Relaxed point defects in NOFSr2Ca (Imm2)

Each is one defect in a periodic cell, named by the atoms that it adds and removes. Nearby atoms may have rearranged, and its site needn't be the most stable one. Unless it was free, the lattice is the bulk crystal's, which may come from another functional.

Ca in place of one O atom (Ca10F9N9O8Sr18, charge -2, atomic moments summing to 0.8 μB), relaxed in r2SCAN:
54
Lattice="-10.7818 0 0 0 0 -10.8888 -5.3909 -7.7867 -5.4444" pbc="T T T"
Ca -7.753 -7.472 -14.763
Ca -5.38 -7.694 -14.028
O -9.204 -7.727 -13.015
Sr -12.627 -5.222 -12.719
Sr -8.977 -5.161 -12.667
Sr -5.337 -5.059 -12.64
Sr -7.117 -2.653 -11.193
Sr -10.774 -7.781 -11.148
Sr -7.263 -7.747 -11.117
Sr -10.808 -2.637 -11.05
Sr -3.563 -2.615 -11.122
N -10.778 -5.22 -10.892
N -14.364 -5.192 -10.842
N -7.18 -5.157 -10.831
N -0.025 -0.005 -10.849
Ca -12.588 -5.247 -9.259
Ca -8.956 -5.195 -9.263
F -8.778 -2.813 -9.319
Ca -8.41 -0.342 -9.278
Ca -5.39 -0.01 -9.296
F -8.965 -7.767 -9.156
Ca -5.371 -5.239 -9.234
F -12.662 -2.98 -9.246
F -5.378 -2.562 -9.209
O -6.977 -0.057 -7.552
O -10.812 -5.242 -7.494
O -14.387 -5.209 -7.423
O -7.191 -5.218 -7.418
Sr -3.545 -2.547 -7.279
Sr -7.172 -7.783 -7.221
Sr -10.837 -2.732 -7.197
Sr -7.187 -2.637 -7.221
Sr -9.056 -5.137 -5.751
Sr -12.614 -5.178 -5.66
Sr -8.893 -0.02 -5.658
Sr -5.362 -5.141 -5.613
N -5.399 -2.559 -5.452
N -8.991 -2.63 -5.397
N -1.805 -2.589 -5.419
F -7.398 -4.987 -3.884
F -10.797 -5.227 -3.762
F -3.496 -4.769 -3.807
Ca -10.793 -2.554 -3.791
Ca -7.211 -2.597 -3.823
Ca -3.584 -2.521 -3.815
F -7.208 -0.035 -3.709
F -10.774 -0.012 -3.643
O -5.372 -2.566 -2.058
O -8.981 -2.572 -1.977
O -1.781 -2.569 -1.987
Sr -5.397 -0.004 -1.898
Sr -9.011 -0.001 -1.76
N -7.1 -0.012 -0.116
N -3.703 -0.012 -0.125

Ca in place of one O atom (Ca10F9N9O8Sr18, charge -4, atomic moments summing to 0.8 μB), loosely relaxed in r2SCAN:
54
Lattice="-10.7818 0 0 0 0 -10.8888 -5.3909 -7.7867 -5.4444" pbc="T T T"
Ca -14.078 -7.702 -14.836
Ca -7.504 -7.597 -14.838
O -12.409 -7.775 -13.014
O -9.179 -7.746 -13.013
Sr -12.606 -5.208 -12.705
Sr -8.959 -5.198 -12.693
Sr -5.392 -5.013 -12.654
Sr -10.788 -7.77 -11.18
Sr -14.251 -7.782 -11.082
Sr -7.326 -7.781 -11.086
Sr -7.178 -2.614 -11.133
Sr -3.599 -2.61 -11.132
Sr -10.801 -2.58 -11.016
N -10.776 -5.212 -10.911
N -3.569 -5.154 -10.841
N -7.207 -5.143 -10.832
Ca -12.594 -5.245 -9.276
Ca -8.967 -5.225 -9.267
Ca -5.387 -5.242 -9.274
F -12.706 -2.977 -9.304
F -8.851 -2.899 -9.291
Ca -5.392 -0.001 -9.277
F -5.385 -2.542 -9.197
Ca -0.023 -0.017 -7.899
O -10.79 -5.271 -7.513
O -14.375 -5.212 -7.452
O -7.19 -5.212 -7.441
Sr -7.236 -2.572 -7.273
Sr -3.517 -2.569 -7.296
Sr -10.786 -2.793 -7.243
Sr -12.563 -5.166 -5.727
Sr -9.013 -5.154 -5.727
Sr -5.382 -5.152 -5.621
N -12.509 -7.778 -5.543
N -5.379 -7.758 -5.463
N -5.374 -2.555 -5.469
N -12.587 -2.635 -5.413
N -8.954 -2.642 -5.393
F -14.199 -4.963 -3.868
F -7.362 -4.947 -3.867
F -10.787 -5.238 -3.776
Ca -7.195 -2.587 -3.831
Ca -3.573 -2.601 -3.833
Ca -10.772 -2.535 -3.825
F -7.167 -0.041 -3.724
F -3.6 -0.024 -3.721
F -0.003 -0.001 -3.639
O -5.397 -2.541 -2.061
O -8.972 -2.577 -1.989
O -1.814 -2.589 -2.003
Sr -5.388 -0.018 -1.874
Sr -9.008 -0.01 -1.809
Sr -1.777 -0.013 -1.8
N -3.664 -0.002 -0.104

Ca in place of one O atom (Ca10F9N9O8Sr18, charge +3, atomic moments summing to 0.3 μB), loosely relaxed in r2SCAN:
54
Lattice="-10.7818 0 0 0 0 -10.8888 -5.3909 -7.7867 -5.4444" pbc="T T T"
Ca -10.783 -7.773 -14.713
Ca -5.419 -6.659 -14.411
Sr -12.564 -5.204 -12.692
Sr -8.99 -5.206 -12.694
Sr -5.378 -4.836 -12.423
Sr -7.195 -2.598 -11.156
Sr -3.591 -2.599 -11.161
Sr -10.78 -2.657 -11.134
N -14.376 -5.229 -10.889
N -10.776 -5.207 -10.894
N -7.176 -5.231 -10.897
N -10.79 -0.019 -10.71
Ca -8.556 -0.303 -9.306
Ca -2.239 -0.34 -9.31
Ca -12.573 -5.194 -9.246
Ca -8.986 -5.196 -9.246
Ca -5.39 -5.223 -9.227
F -1.876 -2.658 -9.225
F -8.908 -2.639 -9.22
F -5.388 -2.603 -9.205
O -14.371 -5.224 -7.492
O -10.778 -5.2 -7.458
O -7.185 -5.22 -7.495
O -7.167 -0.027 -7.502
O -3.609 -0.03 -7.502
Sr -10.782 -7.77 -7.308
Sr -10.781 -2.735 -7.238
Sr -7.19 -2.608 -7.234
Sr -3.592 -2.613 -7.232
Sr -5.387 -5.056 -5.899
Sr -12.579 -5.205 -5.678
Sr -8.978 -5.206 -5.677
Sr -5.39 -0.011 -5.681
Sr -8.895 -0.013 -5.562
Sr -1.88 -0.014 -5.562
N -12.57 -2.592 -5.47
N -8.999 -2.592 -5.473
N -5.389 -2.619 -5.452
F -10.781 -5.253 -3.761
Ca -10.782 -2.612 -3.801
Ca -7.189 -2.584 -3.816
Ca -3.595 -2.579 -3.813
F -3.668 -5.271 -3.727
F -7.124 -5.219 -3.739
F -10.781 -0.004 -3.718
F -7.208 -0.024 -3.72
F -3.571 -0.025 -3.722
O -8.984 -2.585 -2.018
O -1.799 -2.586 -2.017
O -5.391 -2.51 -2.035
Sr -8.996 -0.015 -1.802
Sr -1.787 -0.012 -1.804
N -7.149 -0.038 -0.048
N -3.635 -0.039 -0.05

Ca in place of one O atom (Ca10F9N9O8Sr18, charge +1, atomic moments summing to 0.4 μB), relaxed in r2SCAN:
54
Lattice="-10.7818 0 0 0 0 -10.8888 -5.3909 -7.7867 -5.4444" pbc="T T T"
Ca -10.78 -7.786 -14.697
Ca -5.366 -6.563 -14.531
Sr -12.63 -5.246 -12.708
Sr -8.943 -5.236 -12.696
Sr -5.369 -5 -12.393
Sr -7.184 -2.629 -11.165
Sr -3.598 -2.618 -11.162
Sr -14.329 -7.775 -11.102
Sr -10.785 -2.675 -11.138
N -10.785 -5.225 -10.922
N -7.156 -0.029 -10.906
N -3.616 -0.036 -10.913
N -7.196 -5.186 -10.813
N -3.586 -5.175 -10.793
N -10.774 -0.055 -10.819
F -16.169 -7.786 -9.167
Ca -12.57 -5.196 -9.241
Ca -8.995 -5.201 -9.24
Ca -5.392 -5.21 -9.202
F -8.913 -2.71 -9.215
F -1.874 -2.685 -9.215
F -5.392 -2.614 -9.194
Ca -8.583 -0.387 -9.222
Ca -2.183 -0.355 -9.237
O -14.358 -5.212 -7.47
O -7.209 -5.22 -7.476
O -7.061 -0.101 -7.501
O -3.686 -0.074 -7.503
O -10.782 -5.21 -7.449
Sr -10.789 -2.695 -7.219
Sr -7.199 -2.61 -7.226
Sr -3.589 -2.601 -7.229
Sr -5.394 -5.015 -5.921
Sr -12.588 -5.213 -5.66
Sr -8.986 -5.213 -5.666
Sr -5.391 -0.02 -5.672
Sr -1.848 -0.003 -5.638
N -8.997 -2.599 -5.458
N -5.397 -2.595 -5.472
N -1.79 -2.587 -5.459
F -3.692 -4.979 -3.877
F -7.109 -5.056 -3.83
Ca -10.785 -2.601 -3.803
Ca -7.189 -2.593 -3.812
Ca -3.607 -2.591 -3.817
F -10.783 -5.235 -3.733
F -7.2 -0.028 -3.724
F -3.583 -0.008 -3.719
O -12.582 -2.611 -2.021
O -8.981 -2.608 -2.019
O -5.394 -2.567 -2.032
Sr -8.992 -0.015 -1.779
Sr -5.394 0 -1.833
Sr -1.786 -0.017 -1.785

Ca in place of one O atom (Ca10F9N9O8Sr18, charge -1, atomic moments summing to 0.5 μB), loosely relaxed in r2SCAN:
54
Lattice="-10.7818 0 0 0 0 -10.8888 -5.3909 -7.7867 -5.4444" pbc="T T T"
N -5.411 -7.775 -16.268
Ca -7.743 -7.509 -14.746
Ca -5.385 -7.671 -14.005
O -9.207 -7.74 -13.002
Sr -12.626 -5.224 -12.723
Sr -8.967 -5.165 -12.666
Sr -5.334 -5.038 -12.599
Sr -7.139 -2.633 -11.187
Sr -10.772 -7.786 -11.141
Sr -7.261 -7.758 -11.103
Sr -10.816 -2.634 -11.065
Sr -3.565 -2.603 -11.117
N -14.374 -5.191 -10.852
N -10.775 -5.217 -10.915
N -7.177 -5.14 -10.832
Ca -12.587 -5.245 -9.261
Ca -8.968 -5.183 -9.268
F -12.656 -2.981 -9.264
F -8.845 -2.761 -9.323
Ca -8.433 -0.299 -9.269
Ca -5.396 -0.002 -9.297
F -8.967 -7.761 -9.163
Ca -5.378 -5.225 -9.23
F -5.384 -2.565 -9.203
O -10.802 -5.22 -7.489
O -6.991 -0.054 -7.536
O -14.387 -5.214 -7.438
O -7.184 -5.21 -7.43
Sr -10.789 -7.785 -7.334
Sr -3.536 -2.552 -7.289
Sr -7.175 -7.784 -7.23
Sr -10.83 -2.723 -7.204
Sr -7.198 -2.632 -7.226
Sr -12.607 -5.185 -5.668
Sr -9.044 -5.146 -5.744
Sr -5.356 -5.136 -5.656
Sr -8.875 -0.028 -5.655
N -5.397 -2.565 -5.471
N -8.986 -2.644 -5.389
N -1.797 -2.595 -5.423
F -7.288 -5.062 -3.881
F -10.788 -5.218 -3.755
F -3.539 -4.825 -3.813
Ca -10.789 -2.557 -3.792
Ca -7.194 -2.606 -3.825
Ca -3.584 -2.54 -3.824
F -10.776 -0.002 -3.659
F -7.213 -0.039 -3.711
O -5.38 -2.574 -2.052
O -8.994 -2.579 -1.983
O -1.783 -2.576 -1.989
Sr -9.01 -0.009 -1.766
N -7.117 -0.002 -0.099
N -3.688 -0.02 -0.106

Ca in place of one O atom (Ca10F9N9O8Sr18, charge -3, atomic moments summing to 0.4 μB), relaxed in r2SCAN:
54
Lattice="-10.7818 0 0 0 0 -10.8888 -5.3909 -7.7867 -5.4444" pbc="T T T"
Ca -10.785 -7.781 -14.735
Ca -7.79 -7.459 -14.724
Ca -5.41 -7.699 -14.091
O -9.216 -7.735 -12.976
Sr -12.627 -5.22 -12.721
Sr -8.976 -5.148 -12.671
Sr -5.337 -5.076 -12.639
Sr -7.109 -2.662 -11.202
Sr -10.787 -7.778 -11.144
Sr -7.275 -7.75 -11.145
Sr -3.565 -2.613 -11.117
Sr -10.817 -2.618 -11.022
N -14.363 -5.213 -10.852
N -10.768 -5.215 -10.889
N -7.176 -5.162 -10.829
Ca -12.589 -5.276 -9.254
Ca -8.948 -5.193 -9.262
F -8.705 -2.838 -9.311
Ca -8.425 -0.363 -9.262
F -8.96 -7.754 -9.168
Ca -5.38 -5.248 -9.245
F -12.719 -3.044 -9.236
F -5.375 -2.571 -9.199
O -10.813 -5.25 -7.475
O -6.963 -0.065 -7.542
O -7.2 -5.205 -7.427
O -3.596 -5.191 -7.44
Sr -10.781 -7.786 -7.335
Sr -3.539 -2.55 -7.28
Sr -10.825 -2.733 -7.209
Sr -7.192 -2.633 -7.21
Sr -12.625 -5.188 -5.658
Sr -9.052 -5.134 -5.728
Sr -8.914 -0.031 -5.669
Sr -5.363 -5.128 -5.646
N -5.385 -7.707 -5.49
N -8.986 -2.632 -5.369
N -1.81 -2.601 -5.404
N -5.395 -2.541 -5.449
F -7.326 -4.963 -3.885
F -10.823 -5.198 -3.757
F -3.541 -4.763 -3.811
Ca -7.2 -2.583 -3.817
Ca -10.794 -2.547 -3.785
Ca -3.586 -2.512 -3.81
F -10.779 -0.012 -3.659
F -7.19 -0.045 -3.728
O -5.374 -2.568 -2.059
O -8.975 -2.569 -1.963
O -1.791 -2.579 -1.981
Sr -8.996 -0.004 -1.771
Sr -1.775 0.001 -1.766
N -7.088 -0.028 -0.105
N -3.7 -0.025 -0.125

Ca in place of one N atom (Ca10F9N8O9Sr18, charge +1, atomic moments summing to 0.8 μB), loosely relaxed in r2SCAN:
54
Lattice="-10.7818 0 0 0 0 -10.8888 -5.3909 -7.7867 -5.4444" pbc="T T T"
Ca -10.615 -7.595 -14.766
Ca -15.032 -7.256 -14.653
O -9.045 -7.781 -13.013
O -12.494 -7.663 -12.979
O -5.647 -7.629 -12.976
Sr -12.623 -5.158 -12.751
Sr -9.05 -5.234 -12.755
Sr -5.478 -5.133 -12.722
Sr -7.243 -2.788 -11.384
Sr -10.805 -2.689 -11.162
Sr -3.662 -2.601 -11.184
N -10.833 -5.184 -10.954
N -7.224 -5.218 -10.983
N -3.653 -5.176 -10.961
Ca -9.035 -5.307 -9.312
Ca -5.434 -5.279 -9.329
Ca -12.635 -5.21 -9.314
F -8.764 -3.109 -9.251
F -1.87 -2.572 -9.257
F -5.648 -2.352 -9.254
Ca -7.685 -1.097 -9.275
F -12.646 -7.778 -9.245
F -5.418 -7.779 -9.234
Ca -1.988 -0.036 -9.226
O -7.204 -5.266 -7.505
O -10.812 -5.199 -7.543
O -3.653 -5.197 -7.533
Sr -10.757 -2.565 -7.385
Sr -10.832 -7.779 -7.319
Sr -3.641 -2.577 -7.317
Sr -7.252 -2.757 -7.133
Sr -12.6 -5.12 -5.768
Sr -5.422 -5.046 -5.802
Sr -9.035 -0.028 -5.826
Sr -9.032 -5.183 -5.747
Sr -5.446 -0.002 -5.738
Sr -1.86 -0.001 -5.722
N -12.583 -7.649 -5.57
N -8.977 -7.779 -5.51
N -9.04 -2.604 -5.472
N -5.442 -2.58 -5.485
N -1.848 -2.555 -5.547
Ca -10.832 -2.574 -3.886
Ca -7.264 -2.581 -3.858
Ca -3.628 -2.569 -3.874
F -10.8 -5.178 -3.818
F -7.32 -5.003 -3.769
F -3.637 -4.993 -3.809
F -3.63 -0.007 -3.773
O -9.057 -2.614 -2.108
O -5.434 -2.566 -2.101
O -1.838 -2.548 -2.052
Sr -8.969 -0.025 -1.872
Sr -1.86 -0.007 -1.878

Ca in place of one N atom (Ca10F9N8O9Sr18, charge +3), loosely relaxed in r2SCAN:
54
Lattice="-10.7818 0 0 0 0 -10.8888 -5.3909 -7.7867 -5.4444" pbc="T T T"
Ca -7.471 -7.758 -14.732
Ca -13.72 -6.905 -14.194
O -15.801 -7.772 -13.334
O -12.375 -7.768 -12.814
Sr -8.98 -5.218 -12.768
Sr -5.421 -5.136 -12.768
Sr -12.498 -5.086 -12.57
Sr -10.906 -2.854 -11.37
Sr -7.221 -2.65 -11.184
Sr -3.662 -2.594 -11.185
N -14.377 -5.22 -10.999
N -7.2 -5.238 -10.995
N -10.785 -5.209 -10.901
N -7.661 -0.039 -10.7
Ca -9.764 -0.822 -9.836
Ca -12.593 -5.225 -9.269
Ca -8.991 -5.232 -9.3
Ca -5.42 -5.208 -9.33
F -9.104 -2.875 -9.316
F -5.428 -2.553 -9.265
F -1.736 -2.455 -9.29
F -12.589 -7.785 -9.225
Ca -5.359 -0.053 -9.232
O -3.607 -5.206 -7.562
O -3.574 -0.002 -7.56
O -10.855 -5.246 -7.503
O -7.2 -5.216 -7.53
Sr -14.358 -7.765 -7.444
Sr -7.299 -7.785 -7.37
Sr -10.793 -2.669 -7.282
Sr -7.22 -2.577 -7.307
Sr -3.619 -2.592 -7.332
Sr -12.615 -5.116 -5.778
Sr -5.411 -5.075 -5.785
Sr -9.018 -5.18 -5.744
Sr -8.965 -0.023 -5.688
Sr -5.329 -0.023 -5.664
Sr -1.794 -0.003 -5.732
N -1.813 -2.553 -5.562
N -9.031 -2.597 -5.494
N -5.435 -2.609 -5.523
Ca -10.824 -2.56 -3.903
Ca -7.198 -2.617 -3.879
Ca -3.61 -2.558 -3.877
F -10.96 -5.369 -3.781
F -7.239 -5.254 -3.818
F -3.607 -4.867 -3.822
F -3.614 -0.005 -3.768
F -0.034 -0.009 -3.814
O -1.865 -2.577 -2.113
O -5.468 -2.54 -2.062
O -9.063 -2.564 -2.036
Sr -5.45 -0.004 -1.845
N -3.693 -0.005 -0.062

Ca in place of one N atom (Ca10F9N8O9Sr18, charge +5), loosely relaxed in r2SCAN:
54
Lattice="-10.7818 0 0 0 0 -10.8888 -5.3909 -7.7867 -5.4444" pbc="T T T"
N -13.366 -7.7 -16.169
Ca -15.34 -6.866 -15.16
F -6.683 -5.753 -14.902
Ca -10.737 -7.737 -14.617
O -9.006 -7.776 -12.98
O -12.402 -7.774 -12.841
Sr -12.626 -5.205 -12.782
Sr -9.012 -5.186 -12.77
Sr -5.423 -5.054 -12.692
Sr -14.392 -7.76 -11.165
Sr -7.175 -7.778 -11.18
Sr -10.793 -2.738 -11.189
Sr -7.276 -2.637 -11.226
Sr -3.631 -2.604 -11.188
Sr -10.752 -7.749 -11.112
N -7.215 -5.21 -11.001
N -3.629 -5.206 -10.962
N -10.797 -5.123 -11.001
Ca -5.433 -5.218 -9.352
Ca -12.628 -5.171 -9.318
Ca -8.99 -5.237 -9.311
F -9.02 -2.929 -9.251
F -1.793 -2.529 -9.279
F -5.598 -2.369 -9.251
F -12.553 -7.785 -9.222
F -5.457 -7.774 -9.228
Ca -2.105 -0.144 -9.156
Ca -8.394 -0.873 -8.752
O -10.522 -0.15 -7.916
O -3.627 -5.191 -7.567
Sr -14.351 -7.776 -7.548
O -10.823 -5.301 -7.492
O -7.175 -5.258 -7.522
Sr -10.806 -2.726 -7.282
Sr -3.569 -2.562 -7.331
Sr -7.132 -2.727 -7.168
Sr -5.389 -4.855 -5.941
Sr -12.62 -5.164 -5.722
Sr -9 -5.214 -5.728
N -8.954 -2.577 -5.526
N -5.384 -2.575 -5.503
N -1.825 -2.559 -5.539
Ca -10.801 -2.611 -3.871
Ca -3.574 -2.551 -3.861
F -10.815 -5.293 -3.835
F -3.686 -4.905 -3.821
Ca -7.21 -2.471 -3.836
F -3.635 -0.008 -3.748
O -9.02 -2.553 -2.123
O -5.486 -2.513 -2.056
O -1.784 -2.52 -2.056
Sr -1.941 -0.007 -1.984
Sr -5.434 -0.004 -1.821
N -3.614 -0.012 -0.027

Ca in place of one N atom (Ca10F9N8O9Sr18, charge -1, atomic moments summing to 0.8 μB), relaxed in r2SCAN:
54
Lattice="-10.7818 0 0 0 0 -10.8888 -5.3909 -7.7867 -5.4444" pbc="T T T"
Ca -5.703 -6.94 -14.682
Sr -8.875 -5.28 -12.811
Sr -12.599 -5.242 -12.781
Sr -5.313 -5.055 -12.662
Sr -7.145 -7.771 -11.306
Sr -3.619 -2.679 -11.276
Sr -10.781 -7.782 -11.178
Sr -10.762 -2.771 -11.24
Sr -7.174 -2.656 -11.213
N -14.351 -5.233 -10.931
N -10.762 -5.228 -10.948
N -7.164 -5.201 -10.936
N -7.168 -0.118 -10.935
Ca -12.586 -5.23 -9.292
Ca -8.95 -5.235 -9.322
Ca -5.393 -5.224 -9.296
F -12.723 -2.843 -9.253
F -8.882 -2.787 -9.251
Ca -2.432 -0.538 -9.297
Ca -5.466 -0.041 -9.313
F -8.958 -7.744 -9.245
F -5.381 -2.69 -9.242
Ca -8.637 -0.332 -9.177
O -7.176 -5.203 -7.576
O -10.782 -5.267 -7.481
O -14.375 -5.218 -7.537
O -3.794 -0.154 -7.54
O -7.107 -0.07 -7.513
O -10.608 -0.244 -7.401
Sr -7.271 -7.768 -7.307
Sr -10.752 -2.709 -7.306
Sr -7.176 -2.657 -7.27
Sr -3.606 -2.661 -7.254
Sr -14.369 -7.766 -7.216
Sr -5.334 -4.97 -5.789
Sr -8.894 -5.264 -5.684
Sr -8.957 -0.034 -5.699
Sr -12.65 -5.212 -5.64
N -12.55 -2.557 -5.554
N -8.956 -2.66 -5.491
N -5.381 -2.515 -5.51
Ca -10.769 -2.578 -3.882
Ca -7.171 -2.534 -3.851
Ca -3.553 -2.428 -3.879
F -10.773 -5.288 -3.8
F -6.945 -4.788 -3.797
F -10.773 -0.02 -3.77
F -7.252 -0.009 -3.756
F -3.41 -4.586 -3.714
O -8.98 -2.593 -2.08
O -5.392 -2.554 -2.094
O -12.537 -2.545 -2.067
Sr -5.452 -0.002 -1.883
N -3.762 -0.146 -0.131

Ca in place of one N atom (Ca10F9N8O9Sr18, charge -3), loosely relaxed in r2SCAN:
54
Lattice="-10.7818 0 0 0 0 -10.8888 -5.3909 -7.7867 -5.4444" pbc="T T T"
O -12.544 -7.772 -12.92
Sr -5.377 -5.214 -12.811
Sr -12.576 -5.187 -12.709
Sr -8.987 -5.184 -12.711
Sr -10.789 -2.74 -11.265
Sr -7.212 -2.601 -11.174
Sr -3.558 -2.591 -11.151
Sr -10.788 -7.777 -11.145
N -14.373 -5.227 -10.955
N -7.188 -5.222 -10.961
N -10.775 -5.197 -10.911
N -7.115 -0.038 -10.854
N -3.637 -0.026 -10.843
F -12.536 -7.785 -9.267
F -9.026 -7.759 -9.259
Ca -12.589 -5.19 -9.269
Ca -8.969 -5.177 -9.274
Ca -5.389 -5.24 -9.281
Ca -5.38 -0.001 -9.262
F -5.383 -2.614 -9.207
F -12.728 -2.846 -9.137
F -8.83 -2.81 -9.147
Ca -8.733 -0.157 -9.132
Ca -2.013 -0.041 -9.1
O -14.324 -5.151 -7.567
O -7.25 -5.148 -7.574
O -10.787 -5.229 -7.498
O -3.646 -0.002 -7.473
Sr -7.308 -7.782 -7.42
O -0.031 -0.029 -7.359
Sr -10.776 -7.779 -7.255
Sr -10.793 -2.614 -7.328
Sr -7.18 -2.623 -7.263
Sr -3.596 -2.61 -7.259
Sr -5.39 -5.025 -5.786
Sr -12.65 -5.237 -5.674
Sr -8.933 -5.224 -5.693
Sr -8.992 -0.013 -5.709
Sr -1.804 -0.008 -5.691
Ca -5.383 -7.773 -5.52
N -8.974 -2.587 -5.516
N -1.793 -2.59 -5.512
N -5.381 -2.548 -5.47
F -10.783 -0.021 -3.978
F -10.782 -5.214 -3.767
Ca -7.196 -2.585 -3.833
Ca -3.584 -2.56 -3.822
Ca -10.779 -2.529 -3.847
F -7.314 -4.91 -3.679
F -3.445 -4.822 -3.667
O -8.941 -2.632 -2.14
O -5.391 -2.563 -2.058
O -1.848 -2.613 -2.122
Sr -8.857 -0.002 -1.993

Ca in place of one N atom (Ca10F9N8O9Sr18, charge +2, atomic moments summing to 0.4 μB), relaxed in r2SCAN:
54
Lattice="-10.7818 0 0 0 0 -10.8888 -5.3909 -7.7867 -5.4444" pbc="T T T"
Ca -10.58 -7.551 -14.724
Ca -14.964 -7.282 -14.678
O -9.036 -7.77 -13.006
O -12.443 -7.656 -12.968
O -5.626 -7.621 -13.044
Sr -12.624 -5.155 -12.749
Sr -9.043 -5.21 -12.747
Sr -5.458 -5.129 -12.707
Sr -7.235 -2.772 -11.416
Sr -7.236 -7.781 -11.166
Sr -10.817 -2.696 -11.185
Sr -3.647 -2.591 -11.175
N -10.835 -5.179 -10.959
N -7.228 -5.205 -10.971
N -3.651 -5.188 -10.956
F -8.895 -2.961 -9.404
Ca -5.437 -5.258 -9.312
Ca -12.631 -5.198 -9.318
Ca -9.043 -5.245 -9.32
F -1.86 -2.533 -9.256
F -12.629 -7.786 -9.248
F -9.049 -7.777 -9.216
F -5.435 -7.774 -9.248
F -5.586 -2.411 -9.238
Ca -7.529 -1.149 -9.191
Ca -2.003 -0.022 -9.213
O -7.215 -5.26 -7.496
O -10.829 -5.203 -7.528
O -3.661 -5.203 -7.52
Sr -10.782 -2.578 -7.363
Sr -10.857 -7.777 -7.294
Sr -3.641 -2.587 -7.323
Sr -7.263 -2.811 -7.095
Sr -12.609 -5.127 -5.762
Sr -5.42 -5.069 -5.785
Sr -9.015 -0.024 -5.828
Sr -9.044 -5.184 -5.749
Sr -5.428 0.001 -5.711
N -9.006 -7.755 -5.498
N -12.749 -7.714 -5.519
N -9.038 -2.604 -5.459
N -5.45 -2.609 -5.496
N -1.849 -2.562 -5.545
Ca -10.84 -2.572 -3.877
Ca -7.246 -2.589 -3.854
Ca -3.638 -2.572 -3.863
F -10.797 -5.177 -3.824
F -7.235 -5.147 -3.812
F -3.673 -5.022 -3.807
O -9.051 -2.593 -2.099
O -5.426 -2.552 -2.103
O -1.837 -2.548 -2.054
Sr -8.99 -0.006 -1.952
Sr -1.906 -0.012 -1.917

Ca in place of one N atom (Ca10F9N8O9Sr18, charge +4, atomic moments summing to 0.3 μB), loosely relaxed in r2SCAN:
54
Lattice="-10.7818 0 0 0 0 -10.8888 -5.3909 -7.7867 -5.4444" pbc="T T T"
Ca -7.461 -7.728 -14.664
Ca -13.748 -6.924 -14.192
O -15.847 -7.738 -13.445
Sr -8.976 -5.213 -12.77
Sr -5.417 -5.11 -12.757
Sr -12.513 -5.082 -12.6
Sr -10.908 -2.9 -11.334
Sr -7.206 -7.785 -11.153
Sr -7.22 -2.641 -11.177
Sr -3.65 -2.588 -11.176
N -14.36 -5.232 -10.99
N -7.205 -5.227 -10.991
N -10.785 -5.214 -10.927
N -7.758 -0.036 -10.721
Ca -9.796 -0.853 -9.902
Ca -12.594 -5.273 -9.27
Ca -8.986 -5.231 -9.297
Ca -5.421 -5.195 -9.321
F -9.101 -2.859 -9.303
F -5.425 -2.533 -9.266
F -1.597 -2.296 -9.341
Ca -5.348 -0.045 -9.207
O -14.396 -5.225 -7.564
O -3.584 -0.002 -7.557
Sr -14.354 -7.773 -7.509
O -10.85 -5.259 -7.508
O -7.188 -5.248 -7.512
O -7.003 -0.004 -7.38
Sr -10.799 -2.686 -7.276
Sr -7.221 -2.592 -7.315
Sr -3.607 -2.602 -7.334
Sr -12.624 -5.122 -5.782
Sr -5.404 -5.077 -5.761
Sr -9.014 -5.178 -5.735
Sr -8.983 -0.03 -5.706
Sr -5.34 -0.03 -5.662
N -1.816 -2.551 -5.555
N -9.044 -7.786 -5.486
N -9.02 -2.58 -5.484
N -5.417 -2.646 -5.541
Ca -10.829 -2.559 -3.889
Ca -7.196 -2.607 -3.883
Ca -3.612 -2.562 -3.868
F -10.963 -5.383 -3.789
F -7.197 -5.289 -3.827
F -3.616 -4.88 -3.821
F -7.185 -0.002 -3.774
F -0.051 -0.009 -3.793
F -3.619 -0.008 -3.746
O -1.848 -2.565 -2.095
O -5.463 -2.524 -2.056
O -9.079 -2.543 -2.007
Sr -1.926 0 -1.939
Sr -5.447 -0.006 -1.816

Ca in place of one N atom (Ca10F9N8O9Sr18, charge -2, atomic moments summing to 1.9 μB), relaxed in r2SCAN:
54
Lattice="-10.7818 0 0 0 0 -10.8888 -5.3909 -7.7867 -5.4444" pbc="T T T"
Ca -10.654 -7.75 -14.775
Ca -4.954 -7.07 -14.744
Sr -12.689 -5.257 -12.811
Sr -9.009 -5.219 -12.743
Sr -5.484 -5.122 -12.71
Sr -14.434 -7.774 -11.324
Sr -7.146 -2.69 -11.312
Sr -10.784 -7.773 -11.157
Sr -10.796 -2.71 -11.236
Sr -3.62 -2.64 -11.23
N -3.633 -5.196 -10.952
N -10.815 -5.188 -10.947
N -7.215 -5.23 -10.945
N -3.573 -0.073 -10.929
F -12.601 -7.75 -9.274
Ca -12.622 -5.2 -9.328
Ca -8.988 -5.202 -9.29
Ca -5.395 -5.228 -9.307
F -8.74 -2.916 -9.307
F -5.39 -2.703 -9.259
Ca -8.153 -0.615 -9.282
F -8.979 -7.763 -9.231
F -1.952 -2.737 -9.246
Ca -2.11 -0.292 -9.17
O -14.353 -5.171 -7.574
O -10.773 -5.216 -7.508
O -7.244 -5.201 -7.547
O -6.895 -0.118 -7.529
O -3.655 -0.015 -7.523
Sr -10.72 -7.771 -7.355
O -0.354 -0.022 -7.4
Sr -14.308 -7.763 -7.324
Sr -7.226 -7.755 -7.297
Sr -7.167 -2.657 -7.256
Sr -10.809 -2.62 -7.342
Sr -3.618 -2.629 -7.278
Sr -5.406 -4.997 -5.825
Sr -12.639 -5.243 -5.701
Sr -8.947 -5.188 -5.681
Sr -1.872 -0.028 -5.65
N -9.019 -2.561 -5.542
N -1.826 -2.64 -5.507
N -5.414 -2.525 -5.505
Ca -10.805 -2.56 -3.896
Ca -3.626 -2.556 -3.855
Ca -7.241 -2.471 -3.887
F -10.79 -0.03 -3.861
F -10.786 -5.246 -3.805
F -3.831 -4.8 -3.813
F -7.396 -4.686 -3.672
O -5.376 -2.567 -2.117
O -1.812 -2.586 -2.101
O -9.025 -2.54 -2.082
N -6.951 -0.131 -0.161
